Relaxed surfaces of BaTiB2O6 (R-3)

Miller indices refer to the conventional cell with roughly a = 5.0 Å, c = 16.4 Å. A slab's termination, or an adsorbate's site, needn't be the most stable one. Unless it was free, the lattice is the bulk crystal's, which may come from another functional.

A (10-14) slab with H added as an adsorbate (6 B, 3 Ba, 1 H, 18 O and 3 Ti atoms, net moment 1 μB), relaxed in r2SCAN with the first 19 atoms held:
31
Lattice="5.0391 0 0 0 7.988 0 0 0 23.9458" pbc="T T F"
O 4.917 5.759 6.946
O 1.149 2.07 7.242
O 3.771 2.298 7.506
B 5.036 6.934 7.546
Ba 2.427 4.871 7.603
B 0.031 2.557 7.875
O 1.26 7.457 7.892
Ti 2.497 0.916 7.965
O 3.929 7.659 8.036
O 0.249 3.414 8.93
O 2.31 1.224 9.781
O 3.522 5.118 10.14
O 1.197 5.521 10.367
Ba 0 0 10.723
B 2.557 2.249 10.7
Ti 0 3.994 10.723
B 2.482 5.739 10.746
O 3.842 2.467 11.079
O 1.517 2.87 11.306
O 2.728 6.745 11.684
O 4.888 4.442 12.638
O 4.301 0.412 13.307
Ba 2.668 3.364 13.616
B 0.025 5.405 13.626
Ti 2.699 7.115 13.585
O 1.553 0.681 14.049
O 1.272 5.794 13.965
B 0.211 0.919 14.106
O 3.921 5.803 14.283
O 4.802 1.925 15.029
H 0.401 2.071 15.732

A (10-14) slab with H added as an adsorbate (6 B, 3 Ba, 1 H, 18 O and 3 Ti atoms, net moment 1 μB), relaxed in r2SCAN with the first 19 atoms held:
31
Lattice="5.0391 0 0 0 7.988 0 0 0 23.9458" pbc="T T F"
O 4.917 5.759 6.946
O 1.149 2.07 7.242
O 3.771 2.298 7.506
B 5.036 6.934 7.546
Ba 2.427 4.871 7.603
B 0.031 2.557 7.875
O 1.26 7.457 7.892
Ti 2.497 0.916 7.965
O 3.929 7.659 8.036
O 0.249 3.414 8.93
O 2.31 1.224 9.781
O 3.522 5.118 10.14
O 1.197 5.521 10.367
Ba 0 0 10.723
B 2.557 2.249 10.7
Ti 0 3.994 10.723
B 2.482 5.739 10.746
O 3.842 2.467 11.079
O 1.517 2.87 11.306
O 2.71 6.719 11.702
O 4.852 4.602 12.566
O 4.314 0.395 13.362
Ti 2.829 7.152 13.585
B 4.944 5.302 13.697
Ba 2.739 3.015 13.8
O 1.553 0.466 14.007
B 0.287 1.081 14.033
O 1.199 5.581 14.224
O 3.873 5.722 14.412
O 0.143 2.3 14.551
H 1.058 5.948 15.104

A (10-14) slab (6 B, 3 Ba, 18 O and 3 Ti atoms), relaxed in HSE06+D4 with the first 19 atoms held:
30
Lattice="5.0391 0 0 0 7.988 0 0 0 23.9458" pbc="T T F"
O 4.917 5.759 6.946
O 1.149 2.07 7.242
O 3.771 2.298 7.506
B 5.036 6.934 7.546
Ba 2.427 4.871 7.603
B 0.031 2.557 7.875
O 1.26 7.457 7.892
Ti 2.497 0.916 7.965
O 3.929 7.659 8.036
O 0.249 3.414 8.93
O 2.31 1.224 9.781
O 3.522 5.118 10.14
O 1.197 5.521 10.367
Ba 0 0 10.723
B 2.557 2.249 10.7
Ti 0 3.994 10.723
B 2.482 5.739 10.746
O 3.842 2.467 11.079
O 1.517 2.87 11.306
O 2.732 6.764 11.656
O 4.79 4.567 12.498
O 1.111 0.305 13.383
O 3.779 0.512 13.532
B 5.011 5.428 13.544
Ti 2.543 7.06 13.458
Ba 2.62 3.09 13.818
B 0.006 1.028 13.872
O 1.271 5.689 13.906
O 3.894 5.92 14.171
O 0.129 2.202 14.464

A (10-14) slab with H added as an adsorbate (6 B, 3 Ba, 1 H, 18 O and 3 Ti atoms, net moment 1 μB), relaxed in HSE06+D4 with the first 19 atoms held:
31
Lattice="5.0391 0 0 0 7.988 0 0 0 23.9458" pbc="T T F"
O 4.917 5.759 6.946
O 1.149 2.07 7.242
O 3.771 2.298 7.506
B 5.036 6.934 7.546
Ba 2.427 4.871 7.603
B 0.031 2.557 7.875
O 1.26 7.457 7.892
Ti 2.497 0.916 7.965
O 3.929 7.659 8.036
O 0.249 3.414 8.93
O 2.31 1.224 9.781
O 3.522 5.118 10.14
O 1.197 5.521 10.367
Ba 0 0 10.723
B 2.557 2.249 10.7
Ti 0 3.994 10.723
B 2.482 5.739 10.746
O 3.842 2.467 11.079
O 1.517 2.87 11.306
O 2.738 6.753 11.649
O 4.873 4.424 12.58
O 4.329 0.377 13.272
Ba 2.692 3.335 13.622
B 0.038 5.36 13.6
Ti 2.709 7.088 13.583
O 1.289 5.701 13.94
O 1.563 0.654 14.038
B 0.225 0.885 14.078
O 3.94 5.747 14.252
O 4.806 1.892 14.993
H 0.392 2.029 15.705
